Relaxed structures from a DFT study of these cases:
- the reaction Mg(THF)* + THF(g) → Mg(THF)2* at a top Mg atom (originally bonded to 5 Cl) on MgCl2(10-14)
- the reaction Mg(THF)2* + 2 Cl* → Mg vacancy + MgCl2(THF)2(g) at a top Mg atom (originally bonded to 5 Cl) on MgCl2(10-14)
- the reaction Mg* + 2 Cl* → Mg vacancy + MgCl2(g) at a top Mg atom (originally bonded to 5 Cl) on MgCl2(10-14)
- the reaction Mg* + 2 Cl* + 2 THF(g) → Mg vacancy + MgCl2(THF)2(g) at a top Mg atom (originally bonded to 5 Cl) on MgCl2(10-14)
- the etch reaction MgCl2(s) + 2 THF(g) → MgCl2(THF)2(g) of bulk MgCl2 (R-3m)
- a top Mg atom (originally bonded to 5 Cl) carrying 1 THF on MgCl2(10-14)
- a top Mg atom (originally bonded to 5 Cl) carrying 2 THF on MgCl2(10-14)

They can include metastable forms and reference structures, such as a clean host or a free molecule. Learned potentials proposed many of the starting structures, and made any amorphous part.

A slab (C8Cl48H16Mg24O2), relaxed in r2SCAN+rVV10 with the first 18 atoms held:
98
Lattice="13.0282 0 0 -5.1109 11.9838 0 0 0 27.5" pbc="T T F"
Cl 9.892 1.832 6.002
Cl 6.869 3.83 6.003
Cl 3.846 5.826 6.003
Cl 0.823 7.823 6.002
Cl -2.2 9.82 6
Cl 7.805 11.818 6
Cl 5.068 1.102 6.438
Cl 2.045 3.099 6.439
Cl -0.978 5.096 6.438
Cl 9.027 7.093 6.437
Cl 6.004 9.091 6.437
Cl 2.981 11.088 6.437
Mg 7.574 1.609 6.532
Mg 4.551 3.606 6.533
Mg 1.528 5.603 6.533
Mg -1.496 7.6 6.531
Mg 8.51 9.597 6.531
Mg 5.486 11.595 6.531
Mg 4.971 0.946 8.915
Mg 1.917 2.929 8.926
Mg -1.093 4.921 8.935
Mg 8.915 6.91 8.914
Mg 5.895 8.928 8.908
Mg 2.88 10.936 8.921
Cl 2.526 0.507 8.959
Cl 7.435 1.397 8.961
Cl -0.527 2.504 8.98
Cl 4.395 3.388 8.962
Cl 9.491 4.497 8.983
Cl 1.381 5.381 8.96
Cl 6.449 6.503 8.952
Cl -1.638 7.376 8.957
Cl 3.437 8.507 8.972
Cl 8.367 9.371 8.951
Cl 0.426 10.5 8.972
Cl 5.344 11.379 8.959
Cl 4.904 0.838 11.443
Cl 1.837 2.817 11.45
Cl 6.908 3.971 11.431
Cl 8.842 6.835 11.408
Cl 5.832 8.827 11.425
Cl 2.807 10.83 11.444
Cl 7.937 11.909 11.365
Mg 2.46 0.417 11.458
Mg -0.667 2.374 11.514
Mg 9.43 4.358 11.517
Cl -1.132 4.836 11.464
Cl 3.903 5.968 11.453
Mg 6.404 6.411 11.46
Cl 0.911 7.944 11.468
Mg 3.387 8.425 11.478
Cl -2.088 9.919 11.454
Mg 0.373 10.408 11.474
Cl 9.981 1.999 11.609
Mg 7.774 11.62 13.739
Mg 6.849 3.804 13.841
Cl 2.364 0.197 13.949
Cl 9.203 4.491 13.948
Mg 3.796 5.735 13.862
Mg 0.79 7.739 13.874
Mg -2.225 9.718 13.867
Cl -0.578 2.08 14.047
Cl 6.24 6.311 13.966
Cl 3.263 8.255 13.997
Cl 0.273 10.235 13.989
Cl 5.452 11.363 14.049
Cl 4.529 3.537 14.44
Cl 7.577 1.64 14.544
Cl 1.486 5.529 14.501
Cl -1.508 7.517 14.519
Cl 8.501 9.463 14.484
Mg 9.991 1.667 14.842
H -1.455 4.581 15.343
H 3.421 11.031 15.82
O 10.534 3.068 16.327
C -1.433 4.081 16.312
H -0.482 3.566 16.43
H 9.324 5.573 16.641
H 11.721 0.418 16.735
O 9.656 0.576 16.666
H 8.517 3.283 16.743
H 5.889 10.103 16.734
C 3.534 11.512 16.793
H 7.71 0.013 17.068
C 9.471 3.504 17.222
H -1.382 6.028 17.25
C 10.861 0.17 17.362
C -1.773 5.03 17.443
C 9.729 4.977 17.461
C 5.59 10.668 17.619
H 3.704 9.544 17.691
C 4.081 10.556 17.836
H 9.547 2.918 18.144
H 10.929 0.747 18.291
H -1.365 4.668 18.391
H 9.293 5.321 18.399
H 6.179 10.331 18.471
H 3.814 10.884 18.844

A slab (C8Cl48H16Mg24O2), relaxed in r2SCAN+rVV10 with the first 18 atoms held:
98
Lattice="13.0282 0 0 -5.1109 11.9838 0 0 0 27.5" pbc="T T F"
Cl 9.892 1.832 6.002
Cl 6.869 3.83 6.003
Cl 3.846 5.826 6.003
Cl 0.823 7.823 6.002
Cl -2.2 9.82 6
Cl 7.805 11.818 6
Cl 5.068 1.102 6.438
Cl 2.045 3.099 6.439
Cl -0.978 5.096 6.438
Cl 9.027 7.093 6.437
Cl 6.004 9.091 6.437
Cl 2.981 11.088 6.437
Mg 7.574 1.609 6.532
Mg 4.551 3.606 6.533
Mg 1.528 5.603 6.533
Mg -1.496 7.6 6.531
Mg 8.51 9.597 6.531
Mg 5.486 11.595 6.531
Mg 4.961 0.938 8.909
Mg 1.921 2.924 8.914
Mg -1.094 4.922 8.936
Mg 8.92 6.909 8.925
Mg 5.899 8.941 8.914
Mg 2.88 10.936 8.92
Cl 2.513 0.496 8.953
Cl 7.433 1.393 8.96
Cl -0.525 2.508 8.988
Cl 4.4 3.386 8.952
Cl 9.49 4.494 8.982
Cl 1.378 5.385 8.957
Cl 6.455 6.52 8.958
Cl -1.641 7.38 8.958
Cl 3.442 8.507 8.969
Cl 8.371 9.369 8.96
Cl 0.428 10.495 8.971
Cl 5.347 11.384 8.96
Cl 4.894 0.841 11.423
Cl 1.887 2.831 11.405
Cl 6.904 3.989 11.363
Cl 8.85 6.794 11.449
Cl 5.826 8.837 11.44
Cl 2.812 10.827 11.441
Cl 7.92 11.912 11.441
Mg 2.446 0.418 11.461
Mg -0.622 2.402 11.523
Mg 9.425 4.317 11.517
Cl -1.156 4.858 11.465
Cl 3.894 5.968 11.456
Mg 6.397 6.425 11.457
Cl 0.901 7.951 11.468
Mg 3.377 8.422 11.471
Cl -2.091 9.93 11.455
Mg 0.371 10.418 11.477
Cl 10.02 1.983 11.625
Mg 6.695 3.723 13.738
Cl -0.392 2.255 13.948
Mg 3.763 5.768 13.869
Cl 6.233 6.252 13.947
Mg 0.761 7.766 13.876
Mg -2.262 9.745 13.864
Mg 7.797 11.805 13.854
Cl 2.429 0.233 13.968
Cl 7.369 1.484 14.025
Cl 3.261 8.268 13.987
Cl 0.268 10.241 13.996
Cl 9.112 4.288 14.054
Cl 8.457 9.562 14.446
Cl 4.43 3.551 14.494
Cl 1.459 5.567 14.527
Cl -1.545 7.539 14.503
Cl 5.529 11.639 14.595
Mg 9.687 1.879 14.845
H -1.26 4.471 15.338
H 2.958 11.445 15.754
O 10.793 2.913 16.315
C -1.727 4.29 16.307
H 10.45 4.956 16.427
H 6.054 0.46 16.572
H 11.776 1.144 16.743
O 8.779 1.188 16.666
H 0.542 2.782 16.657
H 7.477 2.806 16.706
C 3.005 11.871 16.754
C 11.602 2.109 17.219
H 0.043 5.1 17.245
C 6.756 0.175 17.358
C 8.019 2.168 17.415
C -0.723 4.351 17.44
H 3.625 11.237 17.392
C -0.175 2.926 17.468
H 1.244 11.297 17.892
H 8.725 2.779 17.977
H 11.025 1.95 18.136
C 7.052 1.367 18.267
H 0.302 2.663 18.413
H -1.217 4.591 18.385
H 6.166 1.944 18.529
H 7.539 1.039 19.189

A slab (C8Cl48H16Mg24O2), relaxed in r2SCAN+rVV10 with the first 18 atoms held:
98
Lattice="13.0282 0 0 -5.1109 11.9838 0 0 0 27.5" pbc="T T F"
Cl 9.892 1.832 6.002
Cl 6.869 3.83 6.003
Cl 3.846 5.826 6.003
Cl 0.823 7.823 6.002
Cl -2.2 9.82 6
Cl 7.805 11.818 6
Cl 5.068 1.102 6.438
Cl 2.045 3.099 6.439
Cl -0.978 5.096 6.438
Cl 9.027 7.093 6.437
Cl 6.004 9.091 6.437
Cl 2.981 11.088 6.437
Mg 7.574 1.609 6.532
Mg 4.551 3.606 6.533
Mg 1.528 5.603 6.533
Mg -1.496 7.6 6.531
Mg 8.51 9.597 6.531
Mg 5.486 11.595 6.531
Mg 4.961 0.937 8.909
Mg 1.921 2.924 8.915
Mg -1.094 4.922 8.935
Mg 8.921 6.909 8.925
Mg 5.898 8.941 8.913
Mg 2.879 10.936 8.92
Cl 2.513 0.496 8.955
Cl 7.432 1.392 8.96
Cl -0.524 2.508 8.986
Cl 4.399 3.385 8.953
Cl 9.49 4.495 8.98
Cl 1.378 5.384 8.958
Cl 6.454 6.52 8.955
Cl -1.641 7.379 8.959
Cl 3.441 8.507 8.969
Cl 8.371 9.369 8.961
Cl 0.427 10.495 8.974
Cl 5.346 11.384 8.961
Cl 4.894 0.84 11.426
Cl 1.882 2.829 11.409
Cl 6.904 3.989 11.357
Cl 8.849 6.793 11.449
Cl 5.825 8.837 11.44
Cl 2.812 10.826 11.444
Cl 7.922 11.909 11.436
Mg 2.447 0.419 11.464
Mg -0.627 2.399 11.521
Mg 9.424 4.316 11.514
Cl -1.157 4.854 11.466
Cl 3.892 5.966 11.451
Mg 6.396 6.424 11.454
Cl 0.9 7.952 11.469
Mg 3.377 8.421 11.471
Cl -2.089 9.928 11.46
Mg 0.372 10.419 11.483
Cl 10.016 1.98 11.611
Mg 6.698 3.725 13.731
Mg 7.791 11.795 13.846
Mg 3.759 5.759 13.863
Cl 6.228 6.249 13.944
Mg 0.758 7.756 13.874
Mg -2.26 9.744 13.868
Cl 2.425 0.233 13.968
Cl 7.37 1.484 14.015
Cl -0.412 2.242 13.953
Cl 3.258 8.259 13.986
Cl 0.269 10.237 14.008
Cl 9.114 4.28 14.051
Cl 4.432 3.542 14.48
Cl 1.456 5.556 14.523
Cl -1.547 7.535 14.504
Cl 8.46 9.559 14.455
Cl 5.514 11.611 14.541
Mg 9.686 1.85 14.84
H -1.282 4.434 15.349
H 2.753 11.452 15.752
O 10.76 2.886 16.332
C -1.742 4.257 16.322
H 10.445 4.934 16.45
O 8.789 1.1 16.643
H 6.003 1.393 16.637
H 0.504 2.713 16.658
H 7.847 2.943 16.724
C 3.109 11.741 16.741
H 11.715 1.103 16.775
H 3.911 11.071 17.046
C 11.559 2.076 17.241
H 0.051 5.04 17.239
C 7.931 2.04 17.334
C -0.726 4.306 17.446
C 6.615 1.315 17.537
C -0.202 2.872 17.475
H 1.188 11.127 17.542
C 1.972 11.858 17.74
H 10.984 1.939 18.163
H 8.409 2.305 18.284
H 6.053 1.711 18.383
H 0.279 2.606 18.417
H -1.207 4.559 18.395
H 2.333 11.713 18.761

A slab (C8Cl48H16Mg24O2), relaxed in r2SCAN+rVV10 with the first 18 atoms held:
98
Lattice="13.0282 0 0 -5.1109 11.9838 0 0 0 27.5" pbc="T T F"
Cl 9.892 1.832 6.002
Cl 6.869 3.83 6.003
Cl 3.846 5.826 6.003
Cl 0.823 7.823 6.002
Cl -2.2 9.82 6
Cl 7.805 11.818 6
Cl 5.068 1.102 6.438
Cl 2.045 3.099 6.439
Cl -0.978 5.096 6.438
Cl 9.027 7.093 6.437
Cl 6.004 9.091 6.437
Cl 2.981 11.088 6.437
Mg 7.574 1.609 6.532
Mg 4.551 3.606 6.533
Mg 1.528 5.603 6.533
Mg -1.496 7.6 6.531
Mg 8.51 9.597 6.531
Mg 5.486 11.595 6.531
Mg 4.961 0.939 8.909
Mg 1.921 2.924 8.914
Mg -1.095 4.922 8.936
Mg 8.92 6.908 8.926
Mg 5.9 8.941 8.914
Mg 2.88 10.938 8.92
Cl 2.513 0.497 8.953
Cl 7.434 1.394 8.96
Cl -0.526 2.508 8.991
Cl 4.401 3.386 8.951
Cl 9.489 4.493 8.985
Cl 1.377 5.385 8.957
Cl 6.456 6.517 8.96
Cl -1.643 7.379 8.959
Cl 3.443 8.508 8.966
Cl 8.371 9.369 8.961
Cl 0.427 10.496 8.969
Cl 5.347 11.385 8.96
Cl 4.896 0.841 11.423
Cl 1.889 2.832 11.402
Cl 6.904 3.982 11.375
Cl 3.894 5.967 11.449
Cl 5.825 8.836 11.44
Cl 2.811 10.827 11.44
Cl 7.918 11.914 11.447
Mg 2.446 0.421 11.462
Mg -0.622 2.405 11.526
Mg 9.424 4.317 11.521
Cl -1.158 4.859 11.467
Mg 6.396 6.422 11.46
Cl 8.848 6.792 11.452
Cl 0.899 7.951 11.461
Mg 3.374 8.42 11.465
Cl -2.094 9.932 11.451
Mg 0.37 10.418 11.474
Cl 10.019 1.984 11.638
Mg 6.69 3.718 13.75
Cl -0.373 2.265 13.948
Mg 3.76 5.77 13.862
Cl 6.229 6.251 13.949
Mg 0.758 7.77 13.869
Mg -2.265 9.746 13.86
Mg 7.803 11.818 13.862
Cl 2.433 0.234 13.968
Cl 3.26 8.268 13.981
Cl 0.264 10.239 13.988
Cl 7.37 1.484 14.084
Cl 9.106 4.294 14.062
Cl 8.452 9.57 14.447
Cl 4.418 3.55 14.48
Cl 1.454 5.569 14.514
Cl -1.55 7.54 14.497
Cl 5.535 11.671 14.628
Mg 9.683 1.905 14.873
H -1.235 4.493 15.303
O 10.819 2.955 16.312
C -1.698 4.331 16.276
H 2.152 11.919 16.343
H 10.482 5.003 16.387
H 0.563 2.824 16.639
H 3.753 11.187 16.622
O 8.817 1.251 16.736
H 11.791 1.191 16.782
H 7.154 2.474 16.857
C 3.061 11.957 16.951
C 11.627 2.17 17.233
H 0.079 5.154 17.191
C -0.689 4.411 17.404
C 8.019 2.2 17.472
C -0.144 2.985 17.454
H 8.641 3.078 17.641
H 11.054 2.041 18.158
H -1.178 4.669 18.347
H 0.341 2.739 18.399
C 2.759 11.964 18.44
C 7.582 1.467 18.747
H 1.92 11.314 18.685
H 6.525 1.646 18.945
H 3.629 11.62 19.001
H 8.145 1.806 19.615

A molecule (C8Cl2H16MgO2), relaxed in r2SCAN+rVV10:
29
C8Cl2H16MgO2
Mg 0.04 -0.829 0.336
Cl 2.008 -1.889 0.027
Cl -1.891 -1.424 1.341
O 0.531 0.948 1.196
C 1.89 1.445 1.094
C 2.531 1.117 2.442
C 1.329 0.929 3.4
C 0.117 1.278 2.546
H 2.357 0.944 0.249
H 1.832 2.522 0.914
H 3.11 0.197 2.367
H 3.197 1.917 2.763
H 1.265 -0.108 3.732
H 1.39 1.563 4.284
H -0.781 0.701 2.756
H -0.108 2.348 2.57
O -0.513 -0.235 -1.531
C -1.886 0.165 -1.775
C -2.541 -1.045 -2.444
C -1.349 -1.884 -2.965
C -0.137 -1.004 -2.701
H -1.861 1.038 -2.433
H -2.323 0.428 -0.814
H -3.12 -1.61 -1.715
H -3.209 -0.731 -3.245
H -1.264 -2.813 -2.401
H -1.44 -2.136 -4.021
H 0.045 -0.297 -3.517
H 0.78 -1.535 -2.455

A molecule (C8Cl2H16MgO2), relaxed in r2SCAN+rVV10:
29
C8Cl2H16MgO2
Mg 0.584 1.904 -0.851
Cl 2.102 2.926 0.462
Cl -0.873 2.392 -2.498
O -0.618 0.964 0.512
C -2.02 0.648 0.25
C -2.541 0.085 1.558
C -1.725 0.865 2.588
C -0.354 0.892 1.945
H -2.053 -0.045 -0.59
H -2.522 1.571 -0.042
H -3.616 0.224 1.661
H -2.323 -0.983 1.632
H -1.708 0.397 3.571
H -2.114 1.88 2.694
H 0.268 1.747 2.204
H 0.201 -0.031 2.138
O 1.57 0.266 -1.553
C 2.458 -0.504 -0.713
C 1.681 -1.783 -0.409
C 0.704 -1.924 -1.602
C 0.985 -0.692 -2.464
H 2.704 0.114 0.148
H 3.368 -0.707 -1.286
H 2.348 -2.638 -0.309
H 1.129 -1.68 0.525
H -0.329 -1.922 -1.254
H 0.862 -2.842 -2.165
H 1.723 -0.903 -3.243
H 0.11 -0.22 -2.907
